Relaxed point defects in Mg2ZnS3 (Cc)

Each is one defect in a periodic cell, named by the atoms that it adds and removes. Nearby atoms may have rearranged, and its site needn't be the most stable one. Unless it was free, the lattice is the bulk crystal's, which may come from another functional.

One Zn vacancy (Mg32S48Zn15, charge -2), relaxed in r2SCAN+rVV10:
95
Lattice="4.5083 0 -12.8113 -13.6012 0 -0.0171 -6.8006 11.8017 -0.0085" pbc="T T T"
Mg -9.132 1.056 -12.804
Mg 1.19 2.92 -12.791
Mg -5.727 2.981 -12.783
Zn -2.29 4.939 -12.795
Mg -5.744 6.815 -12.803
Mg -12.415 6.875 -12.801
Mg -9.122 8.729 -12.807
Zn -12.489 10.842 -12.814
Zn -5.687 10.839 -12.801
S -10.188 3.018 -12.063
S -3.378 3.001 -12.055
S -6.871 4.898 -12.054
S -0.082 4.902 -12.056
S -13.594 8.914 -12.066
S -6.786 8.92 -12.061
S -10.267 10.804 -12.077
S -3.466 10.797 -12.065
S -6.801 0.91 -11.97
S -0.008 0.919 -11.959
S -10.202 6.802 -11.961
S -3.402 6.828 -11.97
Mg -10.214 2.995 -9.717
Mg -6.846 4.92 -9.708
Zn -10.24 6.886 -9.708
Zn -6.827 0.976 -9.626
Zn -0.009 0.955 -9.611
Mg -3.426 3.004 -9.632
Mg 0.001 4.911 -9.63
Zn -3.423 6.855 -9.623
Mg -13.614 8.884 -9.641
Mg -6.833 8.855 -9.64
Mg -10.224 10.818 -9.65
Mg -3.432 10.826 -9.638
S -4.6 1.004 -8.855
S -1.203 6.893 -8.852
S 2.197 0.996 -8.834
S -7.921 2.882 -8.833
S -1.12 2.882 -8.841
S -11.326 4.987 -8.766
S -4.547 4.99 -8.755
S -8.017 6.897 -8.836
S -11.327 8.816 -8.837
S -4.521 8.787 -8.848
S -14.739 10.881 -8.773
S -7.931 10.874 -8.764
Mg -11.35 0.996 -6.431
Mg -4.547 1.003 -6.424
Mg -7.96 2.928 -6.424
Mg -1.132 2.941 -6.406
Zn -11.356 4.942 -6.432
Zn -4.54 4.945 -6.416
Mg -14.737 6.877 -6.431
Mg -7.966 6.885 -6.427
Mg -11.344 8.836 -6.427
Mg -4.546 8.812 -6.421
Zn -14.744 10.837 -6.422
Zn -7.939 10.848 -6.412
S -15.845 8.913 -5.65
S -9.059 0.913 -5.562
S -2.254 0.932 -5.56
S -12.436 3.012 -5.643
S -5.653 3.027 -5.639
S -9.142 4.908 -5.629
S -2.343 4.913 -5.638
S -12.445 6.842 -5.594
S -5.668 6.82 -5.561
S -9.043 8.934 -5.637
S -12.529 10.826 -5.649
S -5.722 10.807 -5.647
Zn -9.072 0.967 -3.201
Zn -2.262 0.982 -3.188
Mg -5.667 3 -3.201
Mg -12.508 3.055 -3.18
Mg -9.113 4.916 -3.187
Mg -2.197 4.921 -3.175
Zn -12.511 6.791 -3.209
Zn -5.665 6.859 -3.199
Mg -15.859 8.859 -3.203
Mg -9.079 8.885 -3.201
Mg -12.479 10.81 -3.206
Mg -5.674 10.828 -3.204
S -10.263 6.916 -2.451
S -13.56 8.789 -2.451
S -6.852 1.003 -2.448
S -0.051 0.994 -2.441
S -10.175 2.864 -2.431
S -3.378 2.892 -2.439
S -13.58 4.997 -2.368
S -3.471 6.887 -2.434
S -6.768 8.787 -2.443
S -16.978 10.875 -2.372
S -10.182 10.896 -2.356
S -6.803 4.99 -2.35
Mg -6.796 0.98 -0.01
Mg -6.794 8.814 -0.007
